Relaxed surfaces of Y3GeSi4 (Amm2)

Miller indices refer to the conventional cell with roughly a = 4.2 Å, b = 11.6 Å, c = 6.7 Å. A slab's termination, or an adsorbate's site, needn't be the most stable one. Unless it was free, the lattice is the bulk crystal's, which may come from another functional.

A (010) slab (2 Ge, 8 Si and 6 Y atoms), relaxed in RPBE with the first 6 atoms held:
16
Lattice="4.2045 0 0 0 6.7135 0 0 0 25.3437" pbc="T T F"
Y 0 2.171 11.402
Si 2.102 6.705 11.558
Si 2.102 4.296 11.838
Ge 2.102 1.645 13.505
Y 0 5.671 13.505
Si 2.102 4.296 15.172
Ge 2.102 4.53 7.462
Y 0 2.443 7.788
Si 2.102 1.002 9.319
Si 2.102 3.403 9.607
Y 0 5.525 9.687
Si 2.102 6.706 15.446
Y 0 2.19 15.646
Y 0 5.554 17.252
Si 2.102 3.458 17.482
Si 2.102 1.033 17.599

A (010) slab (2 Ge, 8 Si and 6 Y atoms), relaxed in RPBE with the first 10 atoms held:
16
Lattice="4.2045 0 0 0 6.7135 0 0 0 25.3437" pbc="T T F"
Ge 2.102 4.53 6.212
Y 0 2.443 6.538
Si 2.102 1.002 8.069
Si 2.102 3.403 8.357
Y 0 5.525 8.437
Y 0 2.171 10.152
Si 2.102 6.705 10.308
Si 2.102 4.296 10.588
Ge 2.102 1.645 12.255
Y 0 5.671 12.255
Si 2.102 4.328 14.023
Si 2.102 0.012 14.212
Y 0 2.206 14.418
Y 0 5.574 16.031
Si 2.102 3.468 16.305
Si 2.102 1.048 16.368

A (010) slab with N added as an adsorbate (4 Ge, 1 N, 16 Si and 12 Y atoms), relaxed in RPBE with the first 22 atoms held:
33
Lattice="4.2045 6.7135 0 -4.2045 6.7135 0 0 0 25.3437" pbc="T T F"
Si -2.102 7.746 6.494
Si 2.102 7.746 6.494
Si -2.102 3.458 6.612
Si 2.102 3.458 6.612
Y 0 5.554 6.842
Y 0 12.268 6.842
Y 0 2.19 8.447
Y 0 8.904 8.447
Si -2.102 6.706 8.648
Si 2.102 6.706 8.648
Si -2.102 4.296 8.922
Si 2.102 4.296 8.922
Y 0 5.671 10.588
Ge -2.102 8.358 10.588
Ge 2.102 8.358 10.588
Y 0 12.385 10.588
Si -2.102 4.296 12.255
Si 2.102 4.296 12.255
Si -2.102 6.705 12.535
Si 2.102 6.705 12.535
Y 0 2.171 12.692
Y 0 8.885 12.692
Y -0.035 5.529 14.44
Y 0.035 12.242 14.44
Si 2.102 3.485 14.46
Si -2.102 3.367 14.55
Si -2.102 7.75 14.678
Si 2.102 7.69 14.742
Y 0.185 2.409 16.475
Y -0.186 9.123 16.476
Ge -2.102 4.498 16.692
Ge 2.101 4.705 16.746
N -2.102 9.589 17.436

A (010) slab with N added as an adsorbate (4 Ge, 1 N, 16 Si and 12 Y atoms), relaxed in RPBE with the first 20 atoms held:
33
Lattice="4.2045 6.7135 0 -4.2045 6.7135 0 0 0 25.3437" pbc="T T F"
Ge -2.102 4.53 6.212
Ge 2.102 4.53 6.212
Y 0 2.443 6.538
Y 0 9.156 6.538
Si -2.102 7.715 8.069
Si 2.102 7.715 8.069
Si -2.102 3.403 8.357
Si 2.102 3.403 8.357
Y 0 5.525 8.437
Y 0 12.238 8.437
Y 0 2.171 10.152
Y 0 8.885 10.152
Si -2.102 6.705 10.308
Si 2.102 6.705 10.308
Si -2.102 4.296 10.588
Si 2.102 4.296 10.588
Y 0 5.671 12.255
Ge -2.102 8.358 12.255
Ge 2.102 8.358 12.255
Y 0 12.385 12.255
Si 2.102 4.298 13.996
Si -2.102 4.382 14.061
Si 2.102 6.702 14.231
Si -2.102 6.784 14.171
Y -0.037 2.244 14.377
Y 0.037 8.958 14.377
Si -2.102 3.384 16.29
Si 2.103 3.638 16.346
Y -0.247 5.709 16.318
Si -2.102 8.003 16.262
Y 0.247 12.422 16.318
Si 2.102 7.735 16.379
N -2.102 6.583 17.245
